Relaxed point defects in SrLaNi8B2 (P6/mmm)

Each is one defect in a periodic cell, named by the atoms that it adds and removes. Nearby atoms may have rearranged, and its site needn't be the most stable one. Unless it was free, the lattice is the bulk crystal's, which may come from another functional.

One interstitial Cl atom (B12ClLa6Ni48Sr6), relaxed in r2SCAN with the lattice free:
73
Lattice="7.7104 4.394 0 -0.0499 8.8744 0 -0.0001 0 13.7498" pbc="T T T"
Ni 1.274 2.203 1.233
Ni 6.374 6.615 1.316
Ni 2.546 8.826 1.316
Ni 7.664 8.85 1.316
Ni 3.836 11.06 1.316
Ni 5.13 4.4 1.372
Ni 1.249 6.641 1.371
Ni 3.826 6.623 1.391
Ni 6.383 11.052 1.391
Cl 1.274 2.204 3.44
Ni 5.003 2.938 3.44
La 2.692 4.658 3.44
Ni 0.047 5.8 3.44
Ni 5.257 5.863 3.44
Ni 2.452 7.482 3.44
Ni 7.174 7.643 3.44
La 5.105 8.838 3.44
Ni 3.035 10.033 3.44
La 7.518 13.017 3.44
Ni 5.13 4.401 5.509
Ni 1.249 6.641 5.509
Ni 3.826 6.623 5.49
Ni 6.383 11.052 5.49
Ni 1.274 2.204 5.648
Ni 6.374 6.615 5.564
Ni 2.545 8.826 5.564
Ni 7.664 8.85 5.564
Ni 3.836 11.06 5.564
Sr 2.557 4.426 6.908
B 5.1 5.875 6.91
B 2.541 7.352 6.91
B 7.659 7.363 6.942
Sr 5.105 8.838 6.9
B 2.55 10.313 6.942
B 7.668 10.324 6.91
B 5.11 11.801 6.91
Sr 7.652 13.25 6.908
Ni 1.274 2.204 8.286
Ni 5.13 4.401 8.295
Ni 1.249 6.641 8.295
Ni 3.825 6.622 8.302
Ni 6.392 6.608 8.298
Ni 2.531 8.837 8.298
Ni 7.679 8.838 8.298
Ni 3.818 11.067 8.298
Ni 6.384 11.054 8.302
La 0.004 0.003 10.315
Ni 5.135 2.939 10.315
La 2.545 4.404 10.315
Ni -0.019 5.915 10.315
Ni 5.124 5.862 10.315
Ni 7.684 7.349 10.315
Ni 2.518 7.367 10.315
La 5.105 8.838 10.315
Ni 2.526 10.327 10.315
Ni 1.274 2.204 12.344
Ni 5.13 4.401 12.336
Ni 1.249 6.641 12.336
Ni 3.825 6.622 12.329
Ni 6.392 6.608 12.333
Ni 2.53 8.837 12.333
Ni 7.679 8.838 12.333
Ni 3.818 11.067 12.333
Ni 6.384 11.054 12.329
Sr 2.557 4.426 13.723
B 5.1 5.875 13.72
B 2.541 7.352 13.72
B 7.659 7.363 13.688
Sr 5.105 8.838 13.731
B 2.55 10.313 13.688
B 7.668 10.324 13.72
B 5.11 11.801 13.72
Sr 7.652 13.25 13.723
